Relaxed structures from a DFT study of NMe3 adsorbed on dried amorphous SiO2, with strained, exposed Si and 1.4 free OH per nm²

They can include metastable forms and reference structures, such as a clean host or a free molecule. Learned potentials proposed many of the starting structures, and made any amorphous part.

A slab (C3H17NO58Si29), relaxed in r2SCAN+rVV10 with the first 34 atoms held:
108
Lattice="12.0481 0 0 -0.1842 12.0409 0 0 0 31" pbc="T T F"
H 6.495 8.504 5
H 1.397 2.37 5.221
H 5.891 4.253 5.189
H 11.44 11.547 5.236
O 0.269 11.591 5.618
O 0.771 2.226 5.933
O 8.161 3.645 6.092
H 10.633 4.226 6.212
Si 6.606 3.958 6.436
Si 6.571 8.685 6.449
Si 0.771 0.764 6.654
O 7.192 10.182 6.744
H 2.94 4.14 6.884
Si 9.444 3.98 7.027
O 5.941 2.668 7.147
O 7.549 7.546 7.092
O 5.076 8.57 7.086
O 2.237 0.405 7.21
O 6.488 5.182 7.481
O 9.145 0.083 7.704
O 11.695 0.874 7.784
O 9.067 5.368 7.81
O 3.884 10.753 7.875
O 9.703 2.679 7.951
Si 7.654 6.183 7.968
Si 7.948 10.878 8
Si 3.326 0.06 8.346
Si 10.2 1.178 8.301
Si 4.285 9.267 8.312
O 8.806 9.659 8.647
O 2.967 8.441 8.835
O 6.863 11.426 9.101
O 5.329 9.28 9.562
O 2.308 11.819 9.685
Si 3.006 4.275 8.365
O 3.074 5.87 8.54
Si 5.365 2.488 8.63
O 4.485 1.139 8.658
O 4.372 3.69 9.02
O 1.78 3.606 9.217
O 6.7 2.576 9.529
O 7.373 6.419 9.544
Si 2.868 7.038 9.606
O 10.399 1.047 9.883
Si 9.165 9.507 10.241
O 1.414 6.799 10.291
O 10.654 10.045 10.534
O 9.191 3.185 10.738
O 4.103 7.12 10.667
Si 7.115 11.604 10.692
Si 7.708 2.526 10.77
Si 1.368 3.281 10.765
O 9.024 7.987 10.772
O 11.818 3.09 10.854
O 8.068 0.955 11
Si 10.482 2.195 11.03
Si 7.732 7.031 10.995
Si 5.046 8.426 10.952
O 8.071 10.37 11.077
Si 2.039 0.271 11.165
O 2.104 1.908 11.26
O 6.455 7.895 11.524
O 0.333 11.852 11.453
O 1.763 4.598 11.681
O 5.844 11.769 11.69
Si 1.194 6.135 11.755
Si 11.339 10.675 11.867
O 6.918 3.131 12.021
O 4.284 9.357 12.024
O 8.044 5.907 12.114
O 11.723 6.099 12.332
O 2.828 11.623 12.272
O 10.455 1.451 12.443
O 0.243 9.49 12.478
O 1.94 7.234 12.729
O 10.156 11.146 12.871
Si 3.607 10.418 13.038
Si 6.289 0.02 13.312
Si 9.411 0.48 13.38
Si 1.188 8.546 13.386
Si 7.32 2.752 13.548
O 7.702 11.684 13.542
Si 8.212 5.724 13.726
O 8.675 1.968 13.826
O 6.147 1.584 13.862
Si 11.368 6.322 13.923
O 2.447 9.53 13.872
O 4.845 11.131 13.901
O 9.775 6.062 14.102
O 7.594 4.255 14.189
O 0.053 7.771 14.348
H 0.08 0.294 14.421
H 6.46 6.932 14.382
O 7.402 6.865 14.549
H 11.498 1.886 14.894
O -0.001 5.175 14.864
H 10.69 10.334 14.945
H 0.899 5.348 15.148
N 10.152 0.281 15.171
C 11.537 0.831 15.159
H 9.015 10.46 15.491
C 10.012 10.885 15.585
H 9.41 2.074 16.018
H 8.339 0.666 16.183
H 11.976 0.705 16.151
C 9.372 1.008 16.213
H 10.348 10.837 16.622
H 9.809 0.783 17.188

A slab (C3H17NO58Si29), relaxed in r2SCAN+rVV10 with the first 34 atoms held:
108
Lattice="12.0481 0 0 -0.1842 12.0409 0 0 0 31" pbc="T T F"
H 6.495 8.504 5
H 1.397 2.37 5.221
H 5.891 4.253 5.189
H 11.44 11.547 5.236
O 0.269 11.591 5.618
O 0.771 2.226 5.933
O 8.161 3.645 6.092
H 10.633 4.226 6.212
Si 6.606 3.958 6.436
Si 6.571 8.685 6.449
Si 0.771 0.764 6.654
O 7.192 10.182 6.744
H 2.94 4.14 6.884
Si 9.444 3.98 7.027
O 5.941 2.668 7.147
O 7.549 7.546 7.092
O 5.076 8.57 7.086
O 2.237 0.405 7.21
O 6.488 5.182 7.481
O 9.145 0.083 7.704
O 11.695 0.874 7.784
O 9.067 5.368 7.81
O 3.884 10.753 7.875
O 9.703 2.679 7.951
Si 7.654 6.183 7.968
Si 7.948 10.878 8
Si 3.326 0.06 8.346
Si 10.2 1.178 8.301
Si 4.285 9.267 8.312
O 8.806 9.659 8.647
O 2.967 8.441 8.835
O 6.863 11.426 9.101
O 5.329 9.28 9.562
O 2.308 11.819 9.685
Si 3.006 4.275 8.365
O 3.074 5.87 8.539
Si 5.365 2.488 8.63
O 4.486 1.139 8.657
O 4.372 3.69 9.02
O 1.78 3.606 9.217
O 6.699 2.575 9.53
O 7.372 6.42 9.543
Si 2.867 7.038 9.605
O 10.4 1.047 9.883
Si 9.164 9.508 10.242
O 1.414 6.798 10.291
O 10.653 10.045 10.536
O 9.191 3.185 10.737
O 4.102 7.12 10.667
Si 7.114 11.605 10.692
Si 7.709 2.527 10.77
Si 1.368 3.28 10.765
O 9.023 7.988 10.771
O 11.818 3.09 10.854
O 8.069 0.956 10.999
Si 10.482 2.195 11.029
Si 7.733 7.03 10.994
Si 5.046 8.425 10.952
O 8.07 10.371 11.077
Si 2.039 0.27 11.165
O 2.104 1.907 11.26
O 6.454 7.891 11.528
O 0.334 11.851 11.455
O 1.764 4.597 11.681
O 5.844 11.771 11.69
Si 1.195 6.134 11.755
Si 11.339 10.674 11.869
O 6.919 3.133 12.021
O 4.288 9.356 12.026
O 8.049 5.905 12.109
O 11.724 6.096 12.335
O 2.829 11.621 12.271
O 10.454 1.452 12.442
O 0.242 9.489 12.48
O 1.94 7.234 12.728
O 10.155 11.146 12.874
Si 3.608 10.418 13.039
Si 6.289 0.022 13.312
Si 9.411 0.482 13.381
Si 1.188 8.545 13.387
Si 7.32 2.755 13.548
O 7.702 11.686 13.543
Si 8.214 5.725 13.723
O 8.675 1.969 13.825
O 6.147 1.587 13.862
Si 11.37 6.318 13.926
O 2.448 9.53 13.871
O 4.845 11.133 13.902
O 9.777 6.055 14.105
O 7.596 4.258 14.189
H 6.483 7.006 14.295
O 0.055 7.769 14.349
H 0.081 0.254 14.416
O 7.402 6.875 14.533
H 11.532 1.86 14.884
O 0.004 5.173 14.867
H 10.645 10.322 14.946
N 10.154 0.284 15.171
C 11.55 0.806 15.154
H 0.903 5.347 15.152
H 8.978 10.488 15.507
C 9.986 10.889 15.591
H 9.444 2.095 16.007
H 11.989 0.675 16.145
H 8.355 0.706 16.192
C 9.393 1.032 16.212
H 10.33 10.838 16.625
H 9.833 0.81 17.185

A slab (C3H17NO58Si29), relaxed in r2SCAN+rVV10 with the first 34 atoms held:
108
Lattice="12.0481 0 0 -0.1842 12.0409 0 0 0 31" pbc="T T F"
H 6.495 8.504 5
H 1.397 2.37 5.221
H 5.891 4.253 5.189
H 11.44 11.547 5.236
O 0.269 11.591 5.618
O 0.771 2.226 5.933
O 8.161 3.645 6.092
H 10.633 4.226 6.212
Si 6.606 3.958 6.436
Si 6.571 8.685 6.449
Si 0.771 0.764 6.654
O 7.192 10.182 6.744
H 2.94 4.14 6.884
Si 9.444 3.98 7.027
O 5.941 2.668 7.147
O 7.549 7.546 7.092
O 5.076 8.57 7.086
O 2.237 0.405 7.21
O 6.488 5.182 7.481
O 9.145 0.083 7.704
O 11.695 0.874 7.784
O 9.067 5.368 7.81
O 3.884 10.753 7.875
O 9.703 2.679 7.951
Si 7.654 6.183 7.968
Si 7.948 10.878 8
Si 3.326 0.06 8.346
Si 10.2 1.178 8.301
Si 4.285 9.267 8.312
O 8.806 9.659 8.647
O 2.967 8.441 8.835
O 6.863 11.426 9.101
O 5.329 9.28 9.562
O 2.308 11.819 9.685
Si 3.007 4.277 8.365
O 3.081 5.872 8.534
Si 5.365 2.488 8.63
O 4.486 1.138 8.658
O 4.371 3.689 9.022
O 1.779 3.611 9.216
O 6.698 2.575 9.534
O 7.373 6.421 9.543
Si 2.869 7.036 9.604
O 10.401 1.046 9.885
Si 9.165 9.507 10.241
O 1.416 6.789 10.284
O 10.655 10.044 10.526
O 9.195 3.183 10.736
O 4.103 7.119 10.666
Si 7.115 11.603 10.692
Si 7.712 2.525 10.77
Si 1.371 3.285 10.765
O 9.023 7.987 10.773
O 11.821 3.087 10.862
O 8.072 0.953 11.001
Si 10.484 2.192 11.031
Si 7.729 7.033 10.995
Si 5.043 8.427 10.953
O 8.07 10.37 11.076
Si 2.039 0.275 11.163
O 2.108 1.912 11.257
O 0.329 11.865 11.447
O 6.453 7.899 11.524
O 1.76 4.599 11.684
O 5.84 11.775 11.684
Si 1.196 6.139 11.757
Si 11.341 10.68 11.856
O 6.933 3.127 12.029
O 4.281 9.36 12.022
O 8.039 5.907 12.112
O 11.718 6.105 12.322
O 2.823 11.626 12.272
O 10.45 1.462 12.454
O 0.247 9.506 12.476
O 1.935 7.253 12.714
O 10.15 11.15 12.853
Si 3.602 10.419 13.037
Si 6.282 0.022 13.306
Si 9.404 0.472 13.379
Si 1.186 8.553 13.384
O 7.696 11.683 13.531
Si 7.327 2.749 13.557
Si 8.206 5.729 13.724
O 6.15 1.584 13.863
O 8.68 1.96 13.857
Si 11.37 6.343 13.912
O 2.443 9.538 13.874
O 4.841 11.135 13.897
O 9.772 6.068 14.095
O 7.605 4.254 14.193
O 0.036 7.788 14.334
H 6.442 6.887 14.444
H 0.064 0.115 14.456
O 7.395 6.865 14.551
H 11.563 1.734 14.917
H 11.764 4.384 14.864
O 0.098 5.264 14.856
H 10.557 10.234 14.902
N 10.127 0.211 15.175
C 11.539 0.681 15.187
H 8.893 10.438 15.46
C 9.912 10.804 15.559
H 9.45 2.018 16.05
H 11.959 0.535 16.184
H 8.331 0.652 16.191
C 9.376 0.951 16.229
H 10.25 10.716 16.592
H 9.802 0.696 17.2

A slab (C3H17NO58Si29), relaxed in r2SCAN+rVV10 with the first 34 atoms held:
108
Lattice="12.0481 0 0 -0.1842 12.0409 0 0 0 31" pbc="T T F"
H 6.495 8.504 5
H 1.397 2.37 5.221
H 5.891 4.253 5.189
H 11.44 11.547 5.236
O 0.269 11.591 5.618
O 0.771 2.226 5.933
O 8.161 3.645 6.092
H 10.633 4.226 6.212
Si 6.606 3.958 6.436
Si 6.571 8.685 6.449
Si 0.771 0.764 6.654
O 7.192 10.182 6.744
H 2.94 4.14 6.884
Si 9.444 3.98 7.027
O 5.941 2.668 7.147
O 7.549 7.546 7.092
O 5.076 8.57 7.086
O 2.237 0.405 7.21
O 6.488 5.182 7.481
O 9.145 0.083 7.704
O 11.695 0.874 7.784
O 9.067 5.368 7.81
O 3.884 10.753 7.875
O 9.703 2.679 7.951
Si 7.654 6.183 7.968
Si 7.948 10.878 8
Si 3.326 0.06 8.346
Si 10.2 1.178 8.301
Si 4.285 9.267 8.312
O 8.806 9.659 8.647
O 2.967 8.441 8.835
O 6.863 11.426 9.101
O 5.329 9.28 9.562
O 2.308 11.819 9.685
Si 3.006 4.277 8.365
O 3.081 5.872 8.536
Si 5.365 2.488 8.63
O 4.487 1.137 8.657
O 4.369 3.688 9.021
O 1.778 3.612 9.216
O 6.696 2.579 9.535
O 7.373 6.421 9.543
Si 2.869 7.037 9.604
O 10.402 1.047 9.884
Si 9.165 9.508 10.241
O 1.416 6.79 10.286
O 10.655 10.046 10.529
O 9.195 3.184 10.735
O 4.103 7.12 10.667
Si 7.115 11.605 10.692
Si 7.712 2.526 10.77
Si 1.371 3.286 10.765
O 9.022 7.989 10.773
O 11.821 3.088 10.864
O 8.072 0.955 10.998
Si 10.484 2.194 11.03
Si 7.729 7.034 10.995
Si 5.043 8.428 10.953
O 8.07 10.371 11.077
Si 2.039 0.275 11.163
O 2.108 1.912 11.257
O 0.329 11.865 11.448
O 6.453 7.898 11.525
O 1.761 4.599 11.684
O 5.841 11.777 11.685
Si 1.197 6.139 11.758
Si 11.341 10.68 11.859
O 6.934 3.129 12.029
O 4.283 9.361 12.023
O 8.04 5.907 12.111
O 11.719 6.104 12.324
O 2.824 11.626 12.272
O 10.451 1.461 12.452
O 0.249 9.506 12.475
O 1.936 7.253 12.716
O 10.152 11.148 12.86
Si 3.603 10.42 13.038
Si 6.284 0.024 13.308
Si 9.407 0.475 13.382
Si 1.187 8.553 13.386
O 7.698 11.686 13.533
Si 7.328 2.751 13.557
Si 8.208 5.73 13.723
O 6.151 1.586 13.864
O 8.681 1.962 13.855
Si 11.372 6.343 13.914
O 2.444 9.539 13.874
O 4.843 11.137 13.898
O 9.773 6.066 14.097
O 7.606 4.256 14.193
O 0.035 7.79 14.335
H 6.448 6.914 14.412
O 7.397 6.87 14.546
H -0.114 12.028 14.453
H 11.663 1.651 14.851
H 11.772 4.384 14.864
O 0.101 5.266 14.859
H 10.439 10.208 14.918
N 10.143 0.221 15.175
C 11.58 0.612 15.162
H 8.813 10.523 15.537
C 9.856 10.827 15.589
H 9.573 2.082 16.011
H 11.996 0.481 16.162
H 8.393 0.779 16.213
C 9.452 1.025 16.221
H 10.227 10.736 16.611
H 9.885 0.776 17.191
